Relaxed structures: amorphous Ga11Se89

A learned potential made each cell by melting and quenching, and DFT then relaxed it at 0 K.

A cell of the glass, with its volume free (Ga12Se92), relaxed in r2SCAN+rVV10:
104
Lattice="14.6518 0 0 0 14.6518 0 0 0 14.6518" pbc="T T T"
Ga 0.049 6.609 0.025
Se 1.391 14.647 0.222
Se 12.429 13.786 0.286
Se 5.304 1.825 0.371
Ga 0.348 10.487 0.533
Se 7.985 8.191 0.558
Se 1.701 2.177 0.985
Se 11.256 9.04 1.224
Se 14.002 4.77 1.379
Se 3.047 5.825 1.525
Se 5.048 13.032 1.63
Se 0.113 8.394 1.738
Se 4.167 9.429 1.804
Se 8.815 2.433 2.156
Se 0.088 12.163 2.192
Se 7.186 13.822 2.242
Se 9.586 5.853 2.343
Ga 2.415 7.95 2.467
Se 11.396 7.166 2.778
Se 5.982 7.23 2.886
Se 3.546 14.329 2.87
Se 10.989 2.255 3.016
Se 8.885 10.978 3.193
Se 11.443 14.588 3.246
Se 0.863 1.979 3.3
Se 12.938 11.263 3.421
Se 5.492 2.094 3.795
Se 7.743 6.128 4.007
Se 7.627 3.175 4.073
Se 7.612 12.735 4.243
Se 1.923 3.661 4.448
Se 0.315 5.463 4.379
Se 3.224 12.72 4.663
Se 2.619 8.662 4.762
Se 10.247 10.356 4.967
Ga 4.905 7.738 5.091
Se 10.729 13.918 5.339
Se 9.67 8.122 5.484
Se 13.793 10.668 5.53
Ga 0.999 7.239 5.827
Se 6.215 9.602 5.769
Se 13.502 8.35 5.896
Se 1.528 13.707 5.882
Se 4.915 1.965 6.041
Se 12.313 4.461 5.986
Se 4.843 5.587 6.056
Se 10.107 3.736 6.611
Se 12.691 13.891 6.752
Se 5.823 14.579 6.898
Se 8.079 0.421 7.185
Se 2.732 10.666 7.459
Se 8.63 8.104 7.603
Ga 5.147 10.05 7.796
Se 2.553 14.58 7.821
Se 13.583 4.502 7.9
Se 0.29 2.548 7.962
Se 1.54 6.744 8.145
Ga 3.977 6.158 8.172
Se 10.275 11.626 8.544
Se 10.425 6.956 8.641
Se 11.361 13.807 8.632
Se 9.775 4.722 8.723
Se 14.422 10.277 8.755
Ga 2.356 8.839 9.047
Se 6.081 11.866 9.043
Ga 2.669 12.529 9.043
Se 7.933 1.756 9.163
Se 4.761 8.192 9.334
Se 6.543 4.741 9.537
Se 4.208 4.462 9.822
Se 12.771 9.06 9.8
Se 14.475 1.669 10.081
Se 0.388 12.251 10.136
Se 5.038 1.183 10.63
Se 4.344 11.998 10.64
Se 11.306 1.841 10.683
Se 10.354 10.84 10.705
Se 9.204 0.768 10.864
Se 7.309 6.279 11.115
Se 1.729 8.71 11.412
Se 1.46 2.589 11.515
Se 8.527 12.079 11.643
Se 11.082 3.928 11.724
Ga 13.941 8.47 11.821
Se 2.966 0.884 11.913
Ga 1.029 10.959 12.105
Se 6.024 14.378 12.16
Se 5.538 9.218 12.667
Se 13.276 6.493 12.799
Se 7.918 5.019 12.989
Se 13.537 10.528 13.199
Se 14.206 14.434 13.417
Se 7.13 1.103 13.736
Se 4.623 3.683 13.777
Se 9.271 12.42 13.805
Se 11.138 3.413 14.015
Se 2.532 6.704 14.033
Se 2.431 11.216 14.035
Se 10.414 14.524 13.999
Se 10.108 8.026 14.148
Ga 3.705 9.004 14.174
Se 6.934 10.069 14.337
Se 13.442 3.113 14.478
Se 6.112 5.369 14.455

A cell of the glass, with its volume free (Ga10Se88), relaxed in r2SCAN+rVV10:
98
Lattice="14.3441 0 0 0 14.3441 0 0 0 14.3441" pbc="T T T"
Se 0.943 5.385 0.078
Se 9.772 10.527 0.202
Se 2.465 3.623 0.359
Ga 12.217 10.363 0.399
Se 13.408 1.906 0.884
Se 5.781 5.241 0.956
Se 5.357 9.064 0.957
Se 6.865 1.493 1.124
Se 12.853 8.168 1.095
Ga 2.921 8.314 1.095
Se 10.32 13.995 1.174
Se 11.201 1.769 1.717
Ga 9.774 4.98 1.664
Se 6.007 12.315 1.804
Ga 6.635 7.245 2.022
Se 9.063 7.352 2.062
Se 2.422 10.454 2.08
Ga 3.671 4.613 2.191
Se 13.033 11.789 2.303
Se 5.389 0.149 2.427
Se 12.055 4.934 2.431
Ga 6.565 3.609 2.621
Se 0.26 0.949 2.688
Se 2.147 6.539 2.742
Se 0.34 10.053 3.026
Se 7.756 11.682 3.216
Se 8.758 3.676 3.393
Se 11.359 11.119 3.783
Se 4.61 3.296 3.922
Se 1.225 2.552 4.036
Se 5.797 7.317 4.272
Se 1.883 13.097 4.299
Se 11.478 5.954 4.508
Se 8.593 0.432 4.88
Se 2.422 7.543 4.917
Se 12.894 7.741 4.885
Se 3.975 12.3 5.026
Se 6.767 10.841 5.223
Se 11.996 2.101 5.256
Se 13.751 3.58 5.313
Se 7.445 8.632 5.323
Se 11.668 12.804 5.551
Se 0.494 6.786 5.995
Se 0.44 12.689 6.048
Se 7.429 5.176 6.111
Se 9.433 12.937 6.149
Se 4.835 14.202 6.112
Se 0.146 10.293 6.199
Se 7.415 1.623 6.479
Se 12.366 0.82 7.234
Se 8.691 3.505 7.195
Se 5.303 5.099 7.161
Se 2.27 3.024 7.736
Se 1.629 0.796 7.808
Se 4.168 8.773 7.942
Se 10.192 6.228 8.103
Se 13.255 10.644 8.135
Se 4.538 13.829 8.429
Se 10.463 0.855 8.659
Se 13.636 4.633 8.817
Se 5.214 6.721 8.787
Se 12.4 6.658 8.801
Se 6.651 13.32 9.339
Se 0.028 0.637 9.589
Se 5.285 9.938 9.602
Se 3.481 3.296 9.782
Se 0.567 10.503 9.791
Se 10.749 2.707 10.018
Se 8.959 6.603 10.107
Se 7.267 0.972 10.353
Se 7.856 4.426 10.389
Se 2.411 5.26 10.492
Se 10.483 9.547 10.563
Se 0.153 8.366 10.655
Se 0.238 4.436 10.963
Se 5.8 4.798 11.212
Se 0.977 13.664 11.201
Se 4.248 8.886 11.524
Ga 12.518 9.226 11.787
Se 10.369 13.26 11.827
Se 5.441 0.76 11.949
Se 11.915 2.054 12.035
Ga 9.466 11.061 12.131
Se 7.044 11.28 12.193
Se 2.62 10.318 12.482
Se 2.011 0.805 12.802
Se 7.703 7.312 12.79
Se 11.597 4.178 12.909
Se 13.357 11.171 12.888
Ga 6.332 9.211 13.026
Se 4.012 12.133 13.316
Se 5.711 2.417 13.493
Se 2.085 7.233 13.49
Se 11.749 7.4 13.468
Se 9.098 14.253 13.504
Se 9.364 4.268 13.734
Ga 9.483 8.145 14.132
Se 2.291 13.399 14.31

A cell of the glass, with its volume free (Ga12Se91), relaxed in r2SCAN+rVV10:
103
Lattice="14.5449 0 0 0 14.5449 0 0 0 14.5449" pbc="T T T"
Se 3.884 5.271 0.034
Se 8.152 0.5 0.538
Ga 0.529 2.198 0.697
Se 6.527 6.904 0.709
Se 13.241 11.044 0.934
Se 11.526 14.143 0.997
Ga 0 5.908 1.084
Ga 10.274 1.694 1.203
Se 0.496 13.37 1.297
Se 12.118 5.766 1.366
Ga 9.394 13.037 1.373
Se 2.92 10.164 1.489
Se 11.611 9.421 1.584
Ga 0.347 9.468 1.724
Se 2.686 2.004 1.785
Se 13.219 2.794 2.087
Se 8.584 4.464 2.06
Ga 3.133 4.355 2.243
Se 8.194 7.903 2.151
Ga 6.398 3.52 2.396
Se 7.384 10.02 2.43
Se 3.782 8.305 2.589
Se 3.331 12.311 2.682
Ga 13.164 14.033 2.777
Se 6.373 1.213 3.094
Se 9.92 2.902 3.217
Se 1.119 5.285 3.175
Se 4.941 4.939 3.614
Se 5.605 12.324 3.678
Se 8.847 12.595 3.685
Se 13.457 1.495 4.031
Ga 1.932 7.493 3.953
Se 0.007 8.846 3.963
Se 1.234 12.516 4.183
Se 10.481 7.013 4.489
Se 6.089 10.254 4.527
Se 13.085 12.288 4.503
Se 10.007 14.4 4.642
Se 3.437 0.903 5.343
Se 5.769 1.33 5.358
Se 11.195 8.991 5.462
Se 13.139 4.871 5.594
Se 1.855 11.024 5.904
Se 2.437 2.857 5.964
Se 7.282 6.643 5.989
Se 11.597 13.37 6.015
Se 10.942 5.353 6.117
Se 2.992 7.459 6.105
Se 9.132 9.759 6.426
Se 13.962 6.672 7.007
Se 3.548 12.158 7.038
Se 5.53 5.639 7.185
Se 9.786 1.871 7.399
Se 1.59 6.067 7.443
Se 8.484 7.935 7.666
Se 6.825 12.042 7.676
Se 13.58 2.386 8.126
Se 9.013 12.685 8.122
Se 6.593 3.777 8.164
Se 2.83 2.737 8.422
Se 4.116 0.879 8.684
Se 11.385 2.996 8.71
Se 8.598 0.423 8.82
Se 4.881 9.249 8.94
Se 2.789 13.431 8.9
Se 12.472 9.858 9.187
Se 14.012 13.511 9.375
Se 7.982 5.026 9.622
Se 5.926 11.119 9.728
Se 1.724 9.727 9.769
Se 14.333 1.167 10.006
Se 14.222 8.564 9.999
Se 11.715 13.221 9.954
Se 11.209 6.079 10.138
Se 0.342 4.773 10.23
Se 5.831 7.322 10.178
Se 11.833 11.195 11.065
Se 8.874 3.489 11.188
Se 2.042 6.106 11.174
Se 10.668 8.057 11.324
Se 12.852 4.974 11.434
Se 8.274 13.011 11.542
Se 7.048 2.148 11.696
Se 7.105 8.384 11.783
Se 2.463 9.984 11.988
Se 2.945 2.249 12.101
Se 4.081 13.358 12.089
Se 10.838 1.401 12.25
Se 2.05 12.217 12.561
Ga 8.607 0.515 12.71
Ga 2.371 4.398 12.803
Se 9.717 7.349 13.349
Se 7.35 11.726 13.264
Se 5.806 8.523 13.801
Se 0.296 0.231 13.932
Se 10.885 3.098 13.862
Se 0.219 4.185 13.903
Se 4.929 14.095 14.147
Ga 3.915 1.712 14.185
Se 5.579 3.586 14.467
Se 11.857 7.652 14.504
Se 0.759 7.858 14.542
Se 9.229 11.074 14.517

A cell of the glass, with its volume free (Ga10Se87), relaxed in r2SCAN+rVV10:
97
Lattice="14.2993 0 0 0 14.2993 0 0 0 14.2993" pbc="T T T"
Se 1.212 12.416 0.008
Se 10.656 2.728 0.237
Ga 4.267 4.186 0.233
Se 4.342 1.752 0.319
Se 7.817 12.357 0.623
Se 5.062 10.35 0.902
Se 10.898 7.363 0.963
Se 0.605 2.055 1.18
Se 13.541 13.159 1.257
Se 12.265 4.151 1.373
Se 7.638 7.759 1.488
Se 2.855 12.926 1.579
Se 12.004 11.259 1.868
Se 3.47 5.182 2.222
Se 10.612 5.407 2.348
Se 9.714 8.868 2.252
Se 5.707 8.576 2.371
Ga 1.987 0.712 2.506
Se 7.117 4.398 2.608
Se 7.397 1.975 2.721
Se 8.399 11.784 2.851
Se 1.057 7.793 3.012
Se 9.535 1.99 3.511
Se 0.095 5.69 3.455
Se 0.109 13.336 3.544
Se 12.261 0.17 3.741
Se 12.83 10.107 3.725
Se 5.221 4.886 3.808
Se 6.38 12.515 3.871
Se 3.353 1.458 4.231
Se 12.884 2.356 4.221
Se 2.757 7.803 4.611
Se 2.895 11.749 4.643
Se 12.563 6.106 4.881
Se 11.141 10.386 5.327
Se 8.084 9.33 5.52
Se 8.583 7.059 5.7
Ga 2.829 13.956 5.657
Se 9.238 1.998 6.025
Se 6.95 13.29 5.994
Se 6.987 1.342 6.186
Ga 14.067 2.056 6.313
Se 5.797 9.575 6.308
Se 1.702 8.824 6.474
Se 0.356 14 6.467
Se 10.525 14.023 6.599
Se 3.008 10.755 6.808
Se 1.595 3.447 6.855
Se 13.517 6.787 6.929
Se 11.88 11.802 7.149
Se 10.16 6.874 7.409
Se 6.846 4.702 7.669
Se 12.355 3.021 7.844
Se 3.937 13.961 7.757
Ga 14.183 4.709 7.918
Se 5.14 6.344 7.957
Se 5.942 8.526 8.39
Se 8.379 11.217 8.409
Ga 1.738 14.006 8.569
Se 10.259 0.172 8.903
Se 10.582 10.65 8.874
Se 2.635 5.734 9.458
Se 8.981 6.699 9.478
Se 0.647 12.2 9.721
Se 7.705 13.166 9.655
Ga 13.209 1.902 9.796
Se 7.236 3.668 9.787
Se 12.414 13.934 9.782
Se 1.358 1.809 9.853
Se 0.394 5.407 10.165
Se 5.505 12.551 10.413
Se 4.58 2.161 10.488
Se 9.507 4.095 10.534
Se 2.571 9.147 10.466
Se 10.107 8.274 10.943
Se 2.479 11.451 11.021
Ga 3.764 4.345 11.065
Se 8.929 1.836 11.372
Se 5.679 5.866 11.497
Se 12.665 3.269 11.68
Se 1.309 0.528 11.927
Se 13.595 8.028 11.904
Se 6.996 9.915 11.95
Se 1.611 8.127 12.322
Se 10.306 12.089 12.262
Ga 5.503 1.299 12.503
Se 12.605 11.643 12.565
Se 8.613 8.259 12.705
Se 5.591 13.199 12.663
Se 2.345 4.465 13.044
Se 5.052 9.356 13.072
Se 12.062 1.527 13.162
Se 7.613 2.342 13.214
Ga 2.054 2.075 13.591
Se 6.306 5.211 13.607
Se 12.812 9.499 13.574
Se 9.608 13.555 13.963

A cell of the glass, with its volume free (Ga12Se91), relaxed in r2SCAN+rVV10:
103
Lattice="14.506 0 0 0 14.506 0 0 0 14.506" pbc="T T T"
Ga 7.982 11.286 0.059
Se 6.302 12.993 0.193
Se 11.533 1.484 0.336
Se 11.534 10.248 0.495
Se 5.565 3.563 0.564
Se 4.018 1.775 0.69
Se 4.035 6.837 0.662
Se 1.909 2.727 0.863
Se 10.052 11.898 1.22
Se 13.906 13.564 1.256
Se 8.04 5.666 1.402
Ga 8.949 7.916 1.57
Se 7.065 9.514 1.575
Se 8.099 1.609 1.657
Se 10.158 0.915 2.378
Se 4.038 12.71 2.408
Se 1.14 5.389 2.594
Se 11.851 6.527 2.72
Se 11.067 4.322 2.813
Se 0.857 14.29 2.938
Se 6.482 6.094 3.159
Se 2.32 8.88 3.267
Se 10.219 7.985 3.594
Se 2.034 12.392 3.645
Se 5.313 14.268 3.56
Se 3.01 4.473 3.704
Se 0.621 7.335 3.79
Se 13.221 11.192 3.754
Se 6.234 3.894 4.025
Se 11.606 12.875 4.117
Se 6.989 12.785 4.444
Se 13.426 1.763 4.545
Se 2.438 2.36 4.589
Se 12.143 3.726 4.885
Se 12.599 9.521 5.317
Se 3.141 9.469 5.419
Se 8.327 14.443 5.357
Se 5.472 9.326 5.5
Se 12.401 14.45 5.686
Se 9.239 3.416 5.787
Se 6.904 3.845 6.234
Se 5.944 7.191 6.381
Se 1.951 14.167 6.467
Se 0.021 9.29 6.656
Se 9.209 10.736 6.688
Ga 1.874 3.025 6.845
Se 4.134 13.355 6.775
Se 11.439 7.011 7.004
Se 9.059 6.942 7.089
Se 3.575 4.722 7.207
Se 7.149 0.629 7.267
Se 14.164 3.897 7.351
Se 0.212 11.392 7.7
Se 10.061 3.738 7.957
Se 14.482 6.109 7.963
Se 3.736 11.48 8.119
Se 1.684 1.125 8.288
Ga 8.832 9.01 8.291
Se 9.485 12.444 8.283
Se 12.607 11.927 8.482
Ga 5.28 7.61 8.682
Ga 2.24 6.04 8.84
Se 7.391 13.28 8.805
Se 10.061 1.589 8.928
Se 12.374 1.081 8.996
Se 3.071 8.204 9.235
Se 6.619 9.564 9.279
Ga 4.379 3.908 9.382
Ga 11.957 7.252 9.361
Se 5.62 1.9 9.729
Se 6.194 5.565 9.74
Se 2.785 12.257 10.114
Se 13.865 8.471 10.205
Se 10.26 8.831 10.234
Ga 12.288 10.236 10.169
Se 11.808 5.009 10.344
Se 2.432 4.431 10.665
Se 12.623 0.72 11.288
Se 4.628 13.169 11.302
Se 4.35 0.94 11.496
Se 9.846 5.393 11.592
Ga 6.755 9.522 11.689
Se 11.108 13.458 11.722
Ga 5.675 5.706 12.098
Se 12.389 11.564 12.209
Se 8.503 11.014 12.271
Se 13.815 6.081 12.509
Se 7.261 7.374 12.84
Se 6.336 3.52 12.861
Se 4.717 10.033 12.892
Se 3.412 5.84 13.008
Se 0.85 2.56 13.225
Se 10.053 2.538 13.523
Se 13.579 3.988 13.65
Se 2.095 8.414 13.584
Se 0.696 10.333 13.6
Se 2.174 12.177 13.652
Se 0.585 13.887 13.741
Se 10.389 4.948 13.799
Se 10.38 8.426 14.147
Se 7.601 0.355 14.199
Se 0.046 7.406 14.314
Ga 5.68 8.44 14.383

A cell of the glass, with its volume free (Ga10Se87), relaxed in r2SCAN+rVV10:
97
Lattice="14.221 0 0 0 14.221 0 0 0 14.221" pbc="T T T"
Se 13.358 2.203 0.009
Se 4.958 11.474 0.006
Se 7.259 8.299 0.124
Se 4.304 2.856 0.341
Se 11.95 9.156 0.415
Se 8.685 11.529 0.586
Se 10.763 0.294 0.769
Se 10.03 5.972 1.097
Se 5.154 7.704 1.052
Se 8.032 2.91 1.185
Se 8.525 13.833 1.189
Ga 4.073 0.561 1.289
Se 12.027 7.104 1.62
Se 8.558 7.602 1.943
Se 12.716 10.508 2.144
Se 2.453 10.268 2.236
Se 1.892 0.112 2.345
Se 13.777 2.325 2.328
Se 6.667 3.918 2.708
Se 5.842 14.164 2.658
Se 11.726 13.887 2.879
Se 10.901 11.74 3.168
Se 13.127 4.387 3.306
Se 5.904 10.136 3.348
Ga 2.2 12.189 3.527
Se 3.621 6.772 3.749
Ga 5.751 1.98 3.898
Se 9.646 3.442 3.943
Ga 3.772 9.184 3.939
Se 10.834 8.638 4.633
Ga 2.421 0.973 4.667
Se 9.153 1.225 4.665
Se 3.737 2.898 4.746
Se 0.019 7.543 4.71
Se 0.07 11.709 4.72
Se 7.385 6.811 4.835
Se 11.797 3.379 4.947
Se 9.727 6.654 5.216
Se 3.787 13.119 5.163
Se 1.92 6.339 5.342
Se 7.279 10.132 5.255
Se 7.452 12.496 5.558
Se 0.334 1.406 5.679
Se 7.174 1.597 5.843
Ga 0.596 9.554 5.885
Se 2.999 9.466 6.299
Ga 14.001 13.468 6.401
Se 10.759 10.144 6.486
Se 6.575 7.011 7.029
Ga 3.214 11.751 7.042
Se 11.678 13.321 7.098
Se 10.144 2.621 7.628
Se 13.226 4.663 7.597
Se 6.688 4.826 7.884
Ga 7.081 12.639 7.916
Se 4.442 4.163 8.133
Se 11.901 9.074 8.207
Se 14.14 9.847 8.184
Se 1.315 12.752 8.28
Se 2.792 0.482 8.376
Se 8.365 9.396 8.438
Se 5.132 11.192 8.483
Se 11.466 0.859 8.615
Se 11.089 4.509 8.618
Se 6.57 0.638 8.662
Se 2.602 7.128 9.179
Se 8.772 11.552 9.271
Se 0.438 4.284 9.412
Se 6.816 8.476 10.008
Se 3.895 5.308 10.081
Se 0.049 2.081 10.177
Se 2.233 1.265 10.495
Ga 4.775 12.27 10.617
Se 8.252 3.336 10.72
Se 8.211 6.731 10.729
Se 5.762 0.168 10.867
Se 2.704 11.076 11.009
Se 11.811 7.023 11.187
Se 1.523 7.568 11.2
Se 11.391 13.303 11.33
Se 9.429 0.149 11.88
Se 10.088 2.505 11.913
Se 9.848 7.955 12.01
Se 13.619 10.995 12.022
Se 6.916 4.51 12.257
Se 6.046 10.73 12.306
Se 8.447 11.45 12.513
Se 1.524 4.666 12.612
Se 12.245 5.142 12.566
Se 3.199 8.42 12.587
Se 1.403 12.18 12.613
Se 12.306 12.361 13.41
Se 4.066 13.527 13.442
Se 6.369 2.411 13.571
Se 1.388 2.486 13.608
Se 3.987 6.399 13.744
Se 14.069 5.772 13.895
